Relaxed structures: Pm-3m Mg3NF3(100) on F-43m GaAs(100)

2 cells of Mg3NF3(100) on 2 of GaAs(100), with [01-1] along [001]; the film is strained by −4.5% and −4.5% in the plane and +2.6% along its normal. The learned potential PET-MAD placed the film on the substrate, for up to three pairs of terminations. DFT then relaxed up to 6 Å on each side of the interface, with the rest of the substrate held and the rest of the film rigid, and the same atoms of each slab alone.

The interface (16 As, 30 F, 16 Ga, 30 Mg and 10 N atoms), relaxed in r2SCAN+rVV10:
102
Lattice="3.9949 3.9949 0 -3.9949 3.9949 0 0 0 56" pbc="T T F"
Ga -3.994 3.994 6.662
As -0.006 2.286 6.757
As -0.003 5.702 6.757
Ga 1.994 1.995 8.264
Ga 1.993 5.991 8.264
As -2 3.992 9.712
As 1.999 3.991 9.711
Ga 0 0 11.12
Ga 0 3.995 11.12
As 0 1.998 12.532
As 0 5.992 12.532
Ga -1.998 1.998 13.944
Ga 1.998 1.998 13.944
As -1.998 3.995 15.357
As 1.997 3.995 15.357
Ga 0 0 16.769
Ga 0 3.995 16.769
As 0 1.998 18.182
As 0 5.992 18.182
Ga -1.998 1.998 19.594
Ga 1.998 1.998 19.594
As -1.998 3.995 21.006
As 1.997 3.995 21.006
Ga 0 0.002 22.421
Ga 0 3.997 22.408
As -0.002 2.009 23.822
As -0.002 5.985 23.822
Ga -1.999 2.001 25.234
Ga 1.995 2 25.233
As -2.225 3.998 26.671
As 2.218 3.998 26.67
Ga -0.003 4.001 27.522
Mg -2.127 4.007 29.365
Mg 2.122 4.007 29.365
N -0.003 4.007 29.515
F -2 2.009 29.72
F 1.995 2.009 29.72
N -0.003 0.012 30.038
Mg -0.002 2.002 30.032
Mg -0.003 6.012 30.03
Mg -0.002 0.012 32.091
F -0.002 2.071 32.056
F -0.004 5.944 32.056
F -1.96 4.008 32.198
Mg -0.002 4.008 32.218
F 1.955 4.007 32.199
N -0.002 0.013 34.285
F -1.999 2.01 34.315
Mg -0.002 2.008 34.342
F 1.996 2.01 34.315
Mg -2.002 4.008 34.265
N -0.002 4.008 34.326
Mg 1.999 4.008 34.265
Mg -0.002 6.008 34.342
Mg -0.001 0.013 36.462
F -0.001 2.01 36.462
F -1.999 4.008 36.462
Mg -0.001 4.008 36.462
F 1.996 4.008 36.462
F -0.001 6.005 36.462
N -0.001 0.013 38.607
F -1.999 2.01 38.607
Mg -0.001 2.01 38.607
F 1.996 2.01 38.607
Mg -1.999 4.008 38.607
N -0.001 4.008 38.607
Mg 1.996 4.008 38.607
Mg -0.001 6.005 38.607
Mg -0.001 0.013 40.753
F -0.001 2.01 40.753
F -1.999 4.008 40.753
Mg -0.001 4.008 40.753
F 1.996 4.008 40.753
F -0.001 6.005 40.753
N -0.001 0.013 42.898
F -1.999 2.01 42.898
Mg -0.001 2.01 42.898
F 1.996 2.01 42.898
Mg -1.999 4.008 42.898
N -0.001 4.008 42.898
Mg 1.996 4.008 42.898
Mg -0.001 6.005 42.898
Mg -0.003 0.011 45.044
F -0.005 2.009 45.042
F -2 4.006 45.042
Mg -0.003 4.006 45.044
F 1.995 4.006 45.042
F -0.005 6.004 45.042
N -0.005 0.01 47.183
F -2.002 2.008 47.169
Mg -0.005 2.008 47.207
F 1.993 2.007 47.169
Mg -2.002 4.005 47.209
N -0.005 4.005 47.183
Mg 1.993 4.005 47.209
Mg -0.005 6.003 47.207
Mg -0.005 0.009 49.282
Mg -0.005 4.004 49.282
F -0.006 2.007 49.355
F -2.003 4.004 49.354
F 1.992 4.004 49.354
F -0.006 6.002 49.355

The strained slab of Pm-3m Mg3NF3(100) alone (30 F, 30 Mg and 10 N atoms), relaxed in r2SCAN+rVV10:
70
Lattice="3.9949 3.9949 0 -3.9949 3.9949 0 0 0 33.6" pbc="T T F"
F -1.999 2.011 6.939
F 1.996 2.011 6.939
Mg -0.002 2.011 7.332
Mg -1.999 4.009 7.332
Mg 1.996 4.008 7.332
Mg -0.001 6.006 7.332
N -0.001 0.013 7.431
N -0.001 4.008 7.431
Mg -0.001 0.014 9.544
F -0.024 2.011 9.542
F -1.999 4.032 9.542
Mg -0.001 4.009 9.544
F 1.996 3.985 9.542
F 0.023 6.006 9.542
N 0 0.014 11.701
F -1.998 2.012 11.7
Mg -0.001 2.012 11.696
F 1.997 2.012 11.7
Mg -1.998 4.011 11.696
N 0 4.009 11.701
Mg 1.997 4.008 11.696
Mg 0.001 6.007 11.697
Mg 0.001 0.015 13.854
F 0.001 2.013 13.854
F -1.997 4.01 13.854
Mg 0.001 4.01 13.854
F 1.998 4.01 13.854
F 0.001 6.008 13.854
N 0.001 0.015 15.999
F -1.997 2.013 15.999
Mg 0.001 2.013 15.999
F 1.998 2.013 15.999
Mg -1.997 4.01 15.999
N 0.001 4.01 15.999
Mg 1.998 4.01 15.999
Mg 0.001 6.008 15.999
Mg 0.001 0.015 18.144
F 0.001 2.013 18.144
F -1.997 4.01 18.144
Mg 0.001 4.01 18.144
F 1.998 4.01 18.144
F 0.001 6.008 18.144
N 0.001 0.015 20.29
F -1.997 2.013 20.29
Mg 0.001 2.013 20.29
F 1.998 2.013 20.29
Mg -1.997 4.01 20.29
N 0.001 4.01 20.29
Mg 1.998 4.01 20.29
Mg 0.001 6.008 20.29
Mg -0.001 0.014 22.436
F -0.003 2.011 22.434
F -1.998 4.008 22.434
Mg -0.001 4.009 22.436
F 1.997 4.009 22.434
F -0.002 6.006 22.434
N -0.002 0.013 24.574
F -2 2.01 24.56
Mg -0.003 2.01 24.599
F 1.995 2.01 24.56
Mg -2 4.007 24.601
N -0.002 4.008 24.574
Mg 1.995 4.007 24.601
Mg -0.003 6.005 24.599
Mg -0.003 0.011 26.673
F -0.004 2.01 26.747
F -2.001 4.007 26.746
Mg -0.003 4.006 26.673
F 1.994 4.007 26.746
F -0.004 6.005 26.747

The interface (16 As, 30 F, 16 Ga, 30 Mg and 10 N atoms), relaxed in r2SCAN+rVV10:
102
Lattice="3.9949 3.9949 0 -3.9949 3.9949 0 0 0 56" pbc="T T F"
Ga -3.994 3.994 6.601
As -0.006 2.286 6.696
As -0.003 5.702 6.696
Ga 1.994 1.995 8.204
Ga 1.993 5.991 8.203
As -2 3.992 9.651
As 1.999 3.991 9.65
Ga 0 0 11.059
Ga 0 3.995 11.059
As 0 1.998 12.471
As 0 5.992 12.471
Ga -1.998 1.998 13.884
Ga 1.998 1.998 13.884
As -1.998 3.995 15.296
As 1.997 3.995 15.296
Ga 0 0 16.708
Ga 0 3.995 16.708
As 0 1.998 18.121
As 0 5.992 18.121
Ga -1.998 1.998 19.533
Ga 1.998 1.998 19.533
As -1.998 3.995 20.946
As 1.997 3.995 20.946
Ga 0 0.001 22.366
Ga 0 3.995 22.353
As -0.002 2.007 23.767
As 0 5.985 23.767
Ga -1.998 1.999 25.189
Ga 1.996 1.999 25.188
As -2.279 3.997 26.651
As 2.277 3.996 26.651
Ga -0.001 3.996 27.111
F 0 4.001 29.154
F -1.997 2.006 29.55
F 1.995 2.006 29.55
Mg -2.061 4.003 29.53
Mg 2.06 4.003 29.53
F 0 0.009 29.634
Mg -1.998 2.006 31.628
Mg 1.997 2.006 31.628
Mg -0.001 0.008 31.685
F -0.001 2.005 31.725
N -1.979 4.003 31.68
N 1.977 4.003 31.68
F -0.001 6.002 31.726
Mg -0.001 4.003 31.816
F -0.001 0.009 33.833
F -1.999 2.006 33.848
F 1.996 2.006 33.848
Mg -2.011 4.004 33.846
Mg 2.01 4.004 33.846
F -0.001 4.004 33.866
Mg -0.001 0.009 35.999
Mg -1.998 2.007 35.999
F -0.001 2.007 35.999
Mg 1.997 2.007 35.999
N -1.998 4.004 35.999
Mg -0.001 4.004 35.999
N 1.997 4.004 35.999
F -0.001 6.002 35.999
F -0.001 0.009 38.144
F -1.998 2.007 38.144
F 1.997 2.007 38.144
Mg -1.998 4.004 38.144
F -0.001 4.004 38.144
Mg 1.997 4.004 38.144
Mg -0.001 0.009 40.289
Mg -1.998 2.007 40.289
F -0.001 2.007 40.289
Mg 1.997 2.007 40.289
N -1.998 4.004 40.289
Mg -0.001 4.004 40.289
N 1.997 4.004 40.289
F -0.001 6.002 40.289
F -0.001 0.009 42.435
F -1.998 2.007 42.435
F 1.997 2.007 42.435
Mg -1.998 4.004 42.435
F -0.001 4.004 42.435
Mg 1.997 4.004 42.435
Mg -0.002 0.008 44.589
Mg -2 2.006 44.591
F -0.002 2.005 44.57
Mg 1.995 2.006 44.591
N -2 4.003 44.58
Mg -0.002 4.003 44.589
N 1.996 4.004 44.58
F -0.002 6 44.57
F -0.002 0.006 46.733
F -2.004 2.004 46.733
F 1.991 2.004 46.733
Mg -1.999 4.002 46.741
F -0.002 4.001 46.733
Mg 1.996 4.002 46.741
N -2.004 4.002 48.85
N 1.991 4.002 48.85
Mg -0.006 0.006 48.984
Mg -2.005 2.004 48.979
Mg 1.99 2.004 48.979
Mg -0.006 4.001 48.984
F -0.006 2.002 49.442
F -0.006 5.997 49.442

The strained slab of Pm-3m Mg3NF3(100) alone (30 F, 30 Mg and 10 N atoms), relaxed in r2SCAN+rVV10:
70
Lattice="3.9949 3.9949 0 -3.9949 3.9949 0 0 0 33.6" pbc="T T F"
F -0.001 0.011 6.818
F -1.999 2.008 6.817
F 1.994 2.008 6.818
F -0.001 4.004 6.818
Mg -1.999 4.005 6.926
Mg 1.997 4.006 6.926
Mg -0.001 0.011 8.997
Mg -1.999 2.008 8.998
F -0.001 2.008 9.026
Mg 1.997 2.008 8.996
N -1.999 4.005 9.01
Mg -0.001 4.005 8.996
N 1.996 4.005 9.01
F -0.001 6.003 9.026
F 0 0.021 11.154
F -2.008 2.009 11.153
F 2.007 2.009 11.154
Mg -1.998 4.006 11.159
F 0 3.996 11.154
Mg 1.997 4.006 11.159
Mg 0.001 0.012 13.307
Mg -1.997 2.009 13.307
F 0.001 2.009 13.307
Mg 1.998 2.009 13.307
N -1.997 4.007 13.307
Mg 0.001 4.007 13.307
N 1.998 4.007 13.307
F 0.001 6.004 13.307
F 0.001 0.012 15.453
F -1.997 2.009 15.453
F 1.998 2.009 15.453
Mg -1.997 4.007 15.453
F 0.001 4.007 15.453
Mg 1.998 4.007 15.453
Mg 0.001 0.012 17.598
Mg -1.997 2.009 17.598
F 0.001 2.009 17.598
Mg 1.998 2.009 17.598
N -1.997 4.007 17.598
Mg 0.001 4.007 17.598
N 1.998 4.007 17.598
F 0.001 6.004 17.598
F 0.001 0.012 19.743
F -1.997 2.009 19.743
F 1.998 2.009 19.743
Mg -1.997 4.007 19.743
F 0.001 4.007 19.743
Mg 1.998 4.007 19.743
Mg 0 0.01 21.898
Mg -1.998 2.009 21.899
F 0 2.008 21.878
Mg 1.996 2.009 21.899
N -1.998 4.006 21.888
Mg 0 4.005 21.898
N 1.997 4.006 21.888
F 0 6.003 21.878
F 0 0.009 24.041
F -2.002 2.007 24.041
F 1.993 2.007 24.041
Mg -1.998 4.004 24.05
F 0 4.004 24.041
Mg 1.997 4.004 24.05
N -2.002 4.004 26.158
N 1.993 4.004 26.158
Mg -0.004 0.008 26.293
Mg -2.003 2.007 26.288
Mg 1.992 2.007 26.288
Mg -0.004 4.003 26.293
F -0.005 2.005 26.751
F -0.005 6 26.751

The interface (16 As, 30 F, 16 Ga, 30 Mg and 10 N atoms), relaxed in r2SCAN+rVV10:
102
Lattice="3.9949 3.9949 0 -3.9949 3.9949 0 0 0 57.6" pbc="T T F"
As 0.002 5.972 6.681
Ga -1.498 5.989 8.466
Ga 1.494 5.989 8.473
As -1.999 3.994 9.793
As 1.998 3.991 9.794
Ga 0 0.022 11.226
Ga -0.001 3.974 11.225
As 0 1.998 12.641
As 0 5.992 12.641
Ga -1.998 1.998 14.053
Ga 1.998 1.998 14.053
As -1.998 3.995 15.466
As 1.997 3.995 15.466
Ga 0 0 16.878
Ga 0 3.995 16.878
As 0 1.998 18.29
As 0 5.992 18.29
Ga -1.998 1.998 19.703
Ga 1.998 1.998 19.703
As -1.998 3.995 21.115
As 1.997 3.995 21.115
Ga 0 0 22.528
Ga 0 3.995 22.528
As -0.001 1.99 23.89
As -0.001 5.998 23.982
Ga -1.923 1.988 25.351
Ga 1.922 1.988 25.351
As -1.999 3.979 26.785
As 1.998 3.979 26.785
Ga -0.001 4.904 27.894
Ga -0.001 7.454 28.184
As 0 1.556 29.51
Mg -1.952 5.378 31.198
Mg 1.948 5.378 31.189
F -2.003 3.381 31.412
F 1.999 3.381 31.411
N -0.002 1.372 31.572
N -0.001 5.369 31.577
Mg -0.002 7.345 31.635
Mg -0.002 3.402 31.67
F -0.001 3.353 33.698
Mg 0 5.373 33.719
F -0.001 7.382 33.687
Mg -0.002 1.369 33.758
F -2.012 5.37 33.758
F 2.01 5.369 33.761
N 0 1.372 35.892
F -1.998 3.37 35.891
Mg 0 3.371 35.913
F 1.997 3.37 35.892
Mg -1.997 5.367 35.861
N -0.001 5.368 35.88
Mg 1.996 5.367 35.862
Mg -0.001 7.364 35.916
Mg 0 1.373 38.042
F 0 3.37 38.042
F -1.998 5.367 38.042
Mg 0 5.368 38.042
F 1.997 5.367 38.042
F 0 7.365 38.042
N 0 1.373 40.187
F -1.998 3.37 40.187
Mg 0 3.37 40.187
F 1.997 3.37 40.187
Mg -1.998 5.367 40.187
N 0 5.368 40.187
Mg 1.997 5.367 40.187
Mg 0 7.365 40.187
Mg 0 1.373 42.333
F 0 3.37 42.333
F -1.998 5.367 42.333
Mg 0 5.368 42.333
F 1.997 5.367 42.333
F 0 7.365 42.333
N 0 1.373 44.478
F -1.998 3.37 44.478
Mg 0 3.37 44.478
F 1.997 3.37 44.478
Mg -1.998 5.367 44.478
N 0 5.368 44.478
Mg 1.997 5.367 44.478
Mg 0 7.365 44.478
Mg -0.002 1.371 46.624
F -0.004 3.369 46.622
F -1.999 5.366 46.622
Mg -0.002 5.366 46.624
F 1.996 5.366 46.622
F -0.003 7.364 46.622
F -2.001 3.367 48.748
F 1.994 3.367 48.748
N -0.004 1.37 48.762
Mg -0.004 3.368 48.787
Mg -2.001 5.365 48.789
N -0.004 5.365 48.762
Mg 1.994 5.365 48.789
Mg -0.004 7.363 48.787
Mg -0.004 1.369 50.862
F -0.005 3.367 50.935
F -2.002 5.364 50.934
Mg -0.004 5.364 50.862
F 1.993 5.364 50.934
F -0.005 7.362 50.935
